Relaxed surfaces of Ti2CN (R-3m)

Miller indices refer to the conventional cell with roughly a = 3.0 Å, c = 29.7 Å. A slab's termination, or an adsorbate's site, needn't be the most stable one. Unless it was free, the lattice is the bulk crystal's, which may come from another functional.

A (01-18) slab (8 C, 8 N and 16 Ti atoms), relaxed in r2SCAN:
32
Lattice="3.0269 0 0 0 12.1109 0 0 0 21.1658" pbc="T T F"
C 0 3.081 7.329
C 0 12.084 7.29
Ti 1.513 1.517 7.419
N 0 6.105 7.414
N 0 9.017 7.382
Ti 1.513 4.546 7.504
Ti 1.513 7.57 7.548
Ti 1.513 10.6 7.451
Ti 0 0.004 9.519
C 1.513 1.536 9.474
Ti 0 3.016 9.524
N 1.513 4.563 9.478
N 1.513 7.562 9.497
C 1.513 10.583 9.482
Ti 0 6.048 9.579
Ti 0 9.115 9.564
Ti 1.513 1.496 11.602
Ti 1.513 4.563 11.587
Ti 1.513 7.595 11.642
Ti 1.513 10.607 11.647
C 0 0.028 11.683
N 0 3.049 11.669
N 0 6.048 11.688
C 0 9.075 11.692
Ti 0 3.041 13.618
Ti 0 0.011 13.714
Ti 0 6.064 13.662
Ti 0 9.094 13.747
N 1.513 1.594 13.784
N 1.513 4.506 13.752
C 1.513 7.53 13.837
C 1.513 10.638 13.875

A (01-18) slab with O added as an adsorbate (16 C, 16 N, 1 O and 32 Ti atoms), relaxed in r2SCAN with the first 32 atoms held:
65
Lattice="6.0538 0 0 0 12.1109 0 0 0 21.1658" pbc="T T F"
C 0 12.084 6.04
C 3.027 12.084 6.04
C 0 3.081 6.079
C 3.027 3.081 6.079
N 0 9.017 6.132
N 3.027 9.017 6.132
Ti 1.513 1.517 6.169
Ti 4.54 1.517 6.169
N 0 6.105 6.164
N 3.027 6.105 6.164
Ti 1.513 10.6 6.201
Ti 4.54 10.6 6.201
Ti 1.513 4.546 6.254
Ti 4.54 4.546 6.254
Ti 1.513 7.57 6.298
Ti 4.54 7.57 6.298
C 1.513 1.536 8.224
C 4.54 1.536 8.224
N 1.513 4.563 8.228
N 4.54 4.563 8.228
N 1.513 7.562 8.247
N 4.54 7.562 8.247
C 1.513 10.583 8.232
C 4.54 10.583 8.232
Ti 0 0.004 8.269
Ti 3.027 0.004 8.269
Ti 0 3.016 8.274
Ti 3.027 3.016 8.274
Ti 0 6.048 8.329
Ti 3.027 6.048 8.329
Ti 0 9.115 8.314
Ti 3.027 9.115 8.314
C 0 0.036 10.438
C 3.027 0.035 10.43
Ti 1.489 1.528 10.385
Ti 4.565 1.528 10.385
N 0 3.068 10.359
N 3.027 3.051 10.431
Ti 1.477 4.517 10.375
Ti 4.577 4.517 10.375
N 0 6.037 10.441
N 3.027 6.035 10.441
Ti 1.513 7.591 10.393
Ti 4.541 7.591 10.393
C 0 9.073 10.44
C 3.027 9.073 10.436
Ti 1.513 10.616 10.401
Ti 4.54 10.616 10.401
Ti 3.027 3.026 12.394
Ti 0 6.054 12.423
Ti 3.027 6.057 12.418
Ti 0 0.015 12.478
Ti 3.027 0.022 12.465
N 1.546 1.564 12.52
N 4.508 1.564 12.52
N 1.536 4.527 12.473
N 4.517 4.527 12.473
Ti 0 9.092 12.495
Ti 3.027 9.095 12.496
C 1.513 7.532 12.576
C 4.541 7.532 12.576
C 1.512 10.634 12.614
C 4.542 10.634 12.614
Ti 0 3.044 12.991
O 0 3.087 14.618

A (01-18) slab with O added as an adsorbate (16 C, 16 N, 1 O and 32 Ti atoms), relaxed in r2SCAN with the first 32 atoms held:
65
Lattice="6.0538 0 0 0 12.1109 0 0 0 21.1658" pbc="T T F"
C 0 12.084 6.04
C 3.027 12.084 6.04
C 0 3.081 6.079
C 3.027 3.081 6.079
N 0 9.017 6.132
N 3.027 9.017 6.132
Ti 1.513 1.517 6.169
Ti 4.54 1.517 6.169
N 0 6.105 6.164
N 3.027 6.105 6.164
Ti 1.513 10.6 6.201
Ti 4.54 10.6 6.201
Ti 1.513 4.546 6.254
Ti 4.54 4.546 6.254
Ti 1.513 7.57 6.298
Ti 4.54 7.57 6.298
C 1.513 1.536 8.224
C 4.54 1.536 8.224
N 1.513 4.563 8.228
N 4.54 4.563 8.228
N 1.513 7.562 8.247
N 4.54 7.562 8.247
C 1.513 10.583 8.232
C 4.54 10.583 8.232
Ti 0 0.004 8.269
Ti 3.027 0.004 8.269
Ti 0 3.016 8.274
Ti 3.027 3.016 8.274
Ti 0 6.048 8.329
Ti 3.027 6.048 8.329
Ti 0 9.115 8.314
Ti 3.027 9.115 8.314
Ti 1.513 4.559 10.321
Ti 4.54 4.555 10.325
C 0.004 0.024 10.443
C 3.023 0.024 10.443
Ti 1.513 1.492 10.352
Ti 4.54 1.486 10.37
N 0.002 3.052 10.408
N 3.025 3.052 10.408
N 3.03 6.041 10.428
N 6.051 6.041 10.428
Ti 1.513 7.588 10.37
Ti 4.54 7.597 10.391
C 3.03 9.074 10.445
C 6.051 9.074 10.445
Ti 1.513 10.608 10.4
Ti 4.54 10.629 10.419
Ti 3.041 3.057 12.352
Ti 6.04 3.057 12.352
Ti 0 6.041 12.4
Ti 3.027 6.041 12.4
Ti 0.03 0.018 12.524
Ti 2.997 0.018 12.524
N 1.513 1.546 12.529
N 4.54 1.68 12.468
N 1.513 4.498 12.501
N 4.54 4.513 12.494
Ti 0.029 9.027 12.483
Ti 2.998 9.027 12.483
C 1.513 7.511 12.599
C 4.54 7.503 12.567
C 1.513 10.632 12.643
C 4.54 10.547 12.74
O 4.54 11.509 13.741

A (01-18) slab (16 C, 16 N and 32 Ti atoms), relaxed in r2SCAN with the first 32 atoms held:
64
Lattice="6.0538 0 0 0 12.1109 0 0 0 21.1658" pbc="T T F"
C 0 12.084 6.04
C 3.027 12.084 6.04
C 0 3.081 6.079
C 3.027 3.081 6.079
N 0 9.017 6.132
N 3.027 9.017 6.132
Ti 1.513 1.517 6.169
Ti 4.54 1.517 6.169
N 0 6.105 6.164
N 3.027 6.105 6.164
Ti 1.513 10.6 6.201
Ti 4.54 10.6 6.201
Ti 1.513 4.546 6.254
Ti 4.54 4.546 6.254
Ti 1.513 7.57 6.298
Ti 4.54 7.57 6.298
C 1.513 1.536 8.224
C 4.54 1.536 8.224
N 1.513 4.563 8.228
N 4.54 4.563 8.228
N 1.513 7.562 8.247
N 4.54 7.562 8.247
C 1.513 10.583 8.232
C 4.54 10.583 8.232
Ti 0 0.004 8.269
Ti 3.027 0.004 8.269
Ti 0 3.016 8.274
Ti 3.027 3.016 8.274
Ti 0 6.048 8.329
Ti 3.027 6.048 8.329
Ti 0 9.115 8.314
Ti 3.027 9.115 8.314
Ti 1.513 4.561 10.338
Ti 4.541 4.561 10.338
C 0 0.028 10.434
C 3.027 0.029 10.435
Ti 1.513 1.496 10.353
Ti 4.54 1.496 10.353
N 0 3.048 10.422
N 3.027 3.048 10.422
N 0 6.046 10.438
N 3.027 6.045 10.438
Ti 1.513 7.596 10.39
Ti 4.54 7.596 10.39
C 0 9.074 10.441
C 3.027 9.074 10.441
Ti 1.513 10.607 10.397
Ti 4.54 10.607 10.397
Ti 0 3.04 12.368
Ti 3.027 3.042 12.369
Ti 0 6.063 12.412
Ti 3.027 6.063 12.411
Ti 0 0.01 12.464
Ti 3.027 0.01 12.464
N 1.513 1.593 12.534
N 4.541 1.593 12.534
N 1.515 4.506 12.503
N 4.539 4.506 12.503
Ti 0 9.092 12.495
Ti 3.027 9.092 12.495
C 1.513 7.53 12.585
C 4.54 7.53 12.585
C 1.513 10.637 12.624
C 4.541 10.637 12.624
